Relaxed point defects in Pt2Si (I4/mmm)

Each is one defect in a periodic cell, named by the atoms that it adds and removes. Nearby atoms may have rearranged, and its site needn't be the most stable one. Unless it was free, the lattice is the bulk crystal's, which may come from another functional.

One interstitial Fe atom (FePt54Si27, net moment 1.4 μB), relaxed in LDA with the lattice free:
82
Lattice="-11.7086 0 0 5.8543 5.8543 8.9232 0 23.4172 17.8464" pbc="T T T"
Si -9.799 1.906 2.902
Si -5.81 1.906 2.902
Si -1.95 1.984 3.003
Pt -9.779 3.901 4.303
Pt -5.83 3.901 4.303
Pt -1.95 3.901 4.457
Si -7.805 3.901 5.699
Si -3.867 3.901 5.912
Si -0.034 3.901 5.912
Si -3.944 7.761 6.013
Si 0.044 7.761 6.013
Pt -7.805 5.832 7.194
Pt -7.805 9.755 7.44
Pt -3.934 5.826 7.465
Pt 0.034 5.826 7.465
Pt -5.879 7.771 7.465
Pt -1.95 7.783 7.474
Pt 1.979 7.771 7.465
Pt -3.923 9.755 7.474
Pt 0.022 9.755 7.474
Si -9.725 9.755 8.919
Si -5.884 9.755 8.919
Si -1.95 9.755 8.919
Pt -1.95 7.783 10.364
Pt 1.979 7.771 10.372
Pt 5.83 7.771 10.372
Pt -7.805 9.755 10.398
Pt -3.923 9.755 10.364
Pt 0.022 9.755 10.364
Pt -9.73 11.739 10.372
Pt -5.879 11.739 10.372
Pt -1.95 11.727 10.364
Pt -7.805 13.678 10.644
Si -3.944 11.749 11.825
Si 0.044 11.749 11.825
Si 3.904 11.671 11.926
Si -3.867 15.609 11.926
Si -0.034 15.609 11.926
Si -7.805 15.609 12.139
Pt -1.95 11.73 13.226
Pt -5.848 11.711 13.38
Pt 1.948 11.711 13.38
Pt -3.907 13.653 13.38
Pt 0.006 13.653 13.38
Pt -1.95 15.609 13.38
Pt 3.904 13.634 13.535
Pt -5.83 15.609 13.535
Pt 1.929 15.609 13.535
Pt -7.805 17.584 13.535
Si -1.95 13.693 14.835
Si -1.95 17.526 14.835
Si -5.81 17.603 14.936
Si 1.91 17.603 14.936
Pt -1.95 19.532 16.117
Pt -3.876 17.593 16.389
Pt -0.025 17.593 16.389
Pt 3.904 17.581 16.397
Pt -5.821 19.538 16.389
Pt 1.92 19.538 16.389
Pt -7.805 21.463 16.363
Si -7.805 19.543 17.842
Si -3.768 19.645 17.842
Si -0.132 19.645 17.842
Fe -1.95 21.463 17.842
Si -3.768 23.282 17.842
Si -0.132 23.282 17.842
Si -7.805 23.384 17.842
Pt -5.821 19.538 19.296
Pt 1.92 19.538 19.295
Pt -7.805 21.463 19.321
Pt -5.821 23.389 19.296
Pt 1.92 23.389 19.296
Pt -3.881 21.463 19.567
Pt -0.019 21.463 19.567
Pt -1.95 23.395 19.567
Pt -7.805 25.343 22.149
Pt -5.848 23.42 22.304
Pt 1.948 23.42 22.304
Pt -3.907 25.361 22.304
Pt 0.006 25.361 22.304
Pt -5.873 27.318 25.04
Pt 1.973 27.318 25.04
